Relaxed structures: Fm-3m BaF2(110) on Imma MgB7(011)

3 cells of BaF2(110) on 2 of MgB7(011), with [001] along [100]; the film is strained by +1.0% and −3.3% in the plane and +1.2% along its normal. The learned potential PET-MAD placed the film on the substrate, for up to three pairs of terminations. DFT then relaxed up to 6 Å on each side of the interface, with the rest of the substrate held and the rest of the film rigid, and the same atoms of each slab alone.

The interface (168 B, 27 Ba, 54 F and 24 Mg atoms), relaxed in r2SCAN+rVV10:
273
Lattice="5.9545 0 0 0 13.1902 0 0 0 51.2" pbc="T T F"
B 3.829 2.177 6.649
B 0.851 8.772 6.649
B 1.6 0.401 6.699
B 4.358 0.41 6.7
B 2.128 2.179 6.654
B 1.381 7.005 6.7
B 4.578 6.996 6.699
B 5.105 8.774 6.654
Mg 3 4.418 6.797
Mg 0.023 11.013 6.797
B 5.952 5.987 6.939
B 2.975 12.582 6.939
B 0.001 0.289 7.23
B 2.978 6.884 7.23
B 2.978 1.001 7.574
B 0.91 2.99 7.624
B 5.045 2.989 7.625
B 0.001 7.596 7.574
B 2.068 9.584 7.625
B 3.888 9.585 7.624
B 0.002 4.529 7.864
B 2.979 11.124 7.864
B 5.954 1.719 8.447
B 2.977 8.314 8.447
B 1.452 4.094 8.904
B 4.506 4.096 8.907
B 1.529 10.691 8.907
B 4.429 10.69 8.904
B 2.978 4.867 9.04
Mg 1.512 6.505 8.996
Mg 4.441 6.507 8.997
B 0.001 11.462 9.04
Mg 1.464 13.102 8.997
Mg 4.489 13.1 8.996
B 2.978 1.473 9.339
B 1.466 2.366 9.292
B 4.488 2.367 9.294
B 0.001 8.069 9.339
B 1.511 8.962 9.294
B 4.444 8.961 9.292
B 0.001 4.807 9.713
B 2.978 11.402 9.713
B 0.001 1.979 10.288
B 2.978 8.574 10.288
B 0.92 3.521 10.558
B 5.037 3.521 10.56
B 2.977 5.556 10.641
B 0 6.387 10.6
B 2.059 10.116 10.56
B 3.897 10.116 10.558
B 0 12.151 10.641
B 2.977 12.982 10.6
B 0 0.638 11.375
B 2.977 7.233 11.375
B 1.506 6.164 11.496
B 4.448 6.164 11.496
B 1.471 12.759 11.496
B 4.484 12.759 11.496
Mg 2.977 1.877 11.55
B 2.05 4.406 11.647
B 3.904 4.406 11.647
Mg 0 8.472 11.55
B 0.927 11.001 11.647
B 5.027 11.001 11.647
B 0.927 0.485 12.917
B 5.027 0.485 12.917
B 2.05 7.08 12.917
B 3.904 7.08 12.917
Mg 0 3.014 13.013
Mg 2.977 9.609 13.013
B 1.506 5.321 13.067
B 4.448 5.321 13.067
B 1.471 11.916 13.067
B 4.484 11.916 13.067
B 2.977 4.253 13.188
B 0 10.848 13.188
B 0 5.15 13.925
B 2.977 5.938 13.937
B 2.977 11.745 13.925
B 0 12.534 13.937
B 2.05 1.345 14.024
B 3.904 1.345 14.024
B 0.927 7.94 14.024
B 5.027 7.94 14.024
B 2.977 2.877 14.257
B 0 9.472 14.257
B 2.977 0.075 14.878
B 0 6.67 14.878
B 1.506 2.495 15.263
B 4.448 2.495 15.263
B 0 3.369 15.308
B 1.471 9.09 15.263
B 4.483 9.09 15.263
B 2.977 9.964 15.308
Mg 1.489 4.928 15.477
Mg 4.466 4.928 15.477
Mg 1.489 11.523 15.477
Mg 4.466 11.523 15.477
B 2.977 6.487 15.645
B 0 13.082 15.645
B 1.506 0.765 15.691
B 4.448 0.765 15.691
B 1.471 7.36 15.691
B 4.483 7.36 15.691
B 2.977 3.185 16.075
B 0 9.78 16.075
B 2.977 0.383 16.696
B 0 6.978 16.696
B 2.05 1.915 16.93
B 3.904 1.915 16.93
B 0.927 8.51 16.93
B 5.027 8.51 16.93
B 0 3.917 17.017
B 2.977 4.706 17.029
B 2.977 10.512 17.017
B 0 11.301 17.029
B 0 5.603 17.765
B 2.977 12.198 17.765
Mg 0 0.247 17.94
B 1.471 4.534 17.887
B 4.483 4.534 17.887
Mg 2.977 6.842 17.94
B 1.506 11.129 17.887
B 4.448 11.129 17.887
B 0.927 2.775 18.037
B 5.027 2.775 18.037
B 2.05 9.371 18.037
B 3.904 9.371 18.037
B 0.927 5.45 19.307
B 5.027 5.45 19.307
B 2.05 12.045 19.307
B 3.904 12.045 19.307
Mg 2.977 1.383 19.404
Mg 0 7.979 19.404
B 1.471 3.691 19.457
B 4.484 3.691 19.457
B 1.506 10.286 19.457
B 4.448 10.286 19.457
B 0 2.623 19.579
B 2.977 9.218 19.579
B 5.953 4.247 20.286
B 5.944 10.105 20.342
B 2.988 10.892 20.324
B 2.979 3.493 20.357
B 2.05 6.326 20.399
B 3.901 6.332 20.402
B 0.922 12.93 20.41
B 5.032 12.932 20.409
B 2.973 7.863 20.638
B 0.003 1.282 20.651
B 2.982 5.055 21.223
B 5.951 11.663 21.265
B 1.494 0.908 21.648
B 2.986 1.82 21.621
B 1.497 7.498 21.637
B 4.437 7.513 21.647
B 5.946 8.385 21.644
B 4.478 0.924 21.65
B 5.951 5.142 21.761
Mg 1.517 9.939 21.887
Mg 1.491 3.399 22.029
Mg 4.479 3.4 22.019
Mg 4.475 9.967 22.015
B 2.973 11.582 21.997
B 1.54 5.766 22.056
B 4.409 5.782 22.06
B 1.455 12.355 22.064
B 4.501 12.376 22.074
B 0.023 1.525 22.473
B 2.958 8.159 22.486
B 2.969 5.341 23.072
B 5.95 11.966 23.107
B 0.952 0.272 23.33
B 5.065 0.305 23.337
B 2.037 6.887 23.301
B 3.866 6.919 23.303
B 3.006 2.217 23.376
B 0.016 8.904 23.447
B 2.949 9.582 23.639
B 0.01 2.752 24.01
B 2.995 3.873 24.066
B 0.646 7.449 24.093
B 1.395 9.812 24.18
B 5.896 10.553 24.193
B 2.172 1.024 24.325
B 3.841 1.047 24.348
B 1.648 2.748 24.339
B 4.338 2.858 24.38
B 5.01 7.752 24.4
B 4.557 9.443 24.376
Mg 3.511 11.748 24.585
Mg 3.922 5.844 25.456
F 3.248 11.592 26.464
F 2.493 6.091 26.713
F 5.19 5.867 26.889
Ba 0.841 8.282 26.989
Ba 0.839 12.836 26.986
Ba 0.864 3.784 27.101
F 5.337 1.758 27.175
F 2.146 1.726 27.473
F 0.372 10.508 27.931
F 5.348 8.175 29.096
F 2.399 8.311 29.057
Ba 3.906 10.595 29.069
F 2.329 4.024 29.225
F 5.338 3.98 29.248
F 2.359 12.666 29.213
F 5.321 12.78 29.234
Ba 3.858 1.721 29.258
Ba 3.832 6.105 29.264
F 2.412 10.498 31.343
F 5.309 10.509 31.338
F 2.345 1.742 31.439
Ba 0.869 3.926 31.435
F 2.348 6.167 31.403
F 5.333 6.157 31.398
Ba 0.877 8.374 31.357
Ba 0.885 12.702 31.373
F 5.368 1.739 31.458
Ba 3.85 1.74 33.601
F 2.361 3.938 33.601
F 5.339 3.938 33.601
Ba 3.85 6.136 33.601
F 2.361 8.335 33.601
F 5.339 8.335 33.601
Ba 3.85 10.533 33.601
F 2.361 12.731 33.601
F 5.339 12.731 33.601
F 2.361 1.74 35.803
F 5.339 1.74 35.803
Ba 0.873 3.938 35.803
F 2.361 6.136 35.803
F 5.339 6.136 35.803
Ba 0.873 8.335 35.803
F 2.361 10.533 35.803
F 5.339 10.533 35.803
Ba 0.873 12.731 35.803
Ba 3.85 1.74 38.006
F 2.361 3.938 38.006
F 5.339 3.938 38.006
Ba 3.85 6.136 38.006
F 2.361 8.335 38.006
F 5.339 8.335 38.006
Ba 3.85 10.533 38.006
F 2.361 12.731 38.006
F 5.339 12.731 38.006
F 2.37 1.738 40.228
F 5.334 1.737 40.227
Ba 0.873 3.937 40.199
F 2.37 6.135 40.228
F 5.334 6.134 40.227
Ba 0.873 8.334 40.199
F 2.37 10.531 40.228
F 5.334 10.53 40.227
Ba 0.873 12.73 40.199
F 2.348 3.934 42.422
F 5.354 3.934 42.423
F 2.348 8.331 42.422
F 5.354 8.331 42.423
F 2.348 12.727 42.422
F 5.354 12.728 42.423
Ba 3.851 1.736 42.483
Ba 3.851 6.132 42.483
Ba 3.851 10.529 42.483
Ba 0.873 3.93 44.506
Ba 0.873 8.327 44.506
Ba 0.873 12.724 44.506
F 2.27 1.733 44.576
F 5.433 1.731 44.576
F 2.27 6.13 44.576
F 5.433 6.128 44.576
F 2.27 10.526 44.576
F 5.433 10.525 44.576

The strained slab of Fm-3m BaF2(110) alone (27 Ba and 54 F atoms), relaxed in r2SCAN+rVV10:
81
Lattice="5.9545 0 0 0 13.1902 0 0 0 30.72" pbc="T T F"
F 2.222 1.739 6.598
F 5.361 1.739 6.599
F 2.222 6.136 6.598
F 5.361 6.136 6.599
F 2.222 10.533 6.598
F 5.361 10.532 6.599
Ba 0.814 3.937 6.652
Ba 0.814 8.334 6.652
Ba 0.814 12.731 6.652
Ba 3.791 1.74 8.689
F 2.287 3.939 8.745
F 5.296 3.938 8.744
Ba 3.791 6.137 8.689
F 2.287 8.335 8.745
F 5.296 8.335 8.744
Ba 3.791 10.534 8.689
F 2.287 12.732 8.745
F 5.296 12.732 8.744
F 2.307 1.742 10.943
F 5.275 1.742 10.943
F 2.307 6.139 10.943
F 5.275 6.139 10.943
F 2.307 10.536 10.943
F 5.275 10.535 10.943
Ba 0.814 3.941 10.966
Ba 0.814 8.337 10.966
Ba 0.814 12.734 10.966
Ba 3.791 1.744 13.157
F 2.302 3.942 13.157
F 5.279 3.942 13.157
Ba 3.791 6.141 13.157
F 2.302 8.339 13.157
F 5.279 8.339 13.157
Ba 3.791 10.537 13.157
F 2.302 12.736 13.157
F 5.279 12.736 13.157
F 2.302 1.744 15.36
F 5.279 1.744 15.36
Ba 0.813 3.942 15.36
F 2.302 6.141 15.36
F 5.279 6.141 15.36
Ba 0.813 8.339 15.36
F 2.302 10.537 15.36
F 5.279 10.537 15.36
Ba 0.813 12.736 15.36
Ba 3.791 1.744 17.563
F 2.302 3.942 17.563
F 5.279 3.942 17.563
Ba 3.791 6.141 17.563
F 2.302 8.339 17.563
F 5.279 8.339 17.563
Ba 3.791 10.537 17.563
F 2.302 12.736 17.563
F 5.279 12.736 17.563
F 2.31 1.742 19.784
F 5.274 1.741 19.783
Ba 0.814 3.941 19.755
F 2.31 6.139 19.784
F 5.274 6.138 19.783
Ba 0.814 8.338 19.755
F 2.31 10.536 19.784
F 5.274 10.535 19.783
Ba 0.814 12.735 19.755
Ba 3.791 1.74 22.04
F 2.288 3.938 21.978
F 5.295 3.939 21.979
Ba 3.791 6.137 22.04
F 2.288 8.335 21.978
F 5.295 8.335 21.979
Ba 3.791 10.533 22.04
F 2.288 12.732 21.978
F 5.295 12.732 21.979
F 2.211 1.737 24.133
F 5.373 1.736 24.133
Ba 0.814 3.935 24.062
F 2.211 6.134 24.133
F 5.373 6.133 24.133
Ba 0.814 8.332 24.062
F 2.211 10.531 24.133
F 5.373 10.529 24.133
Ba 0.814 12.728 24.062
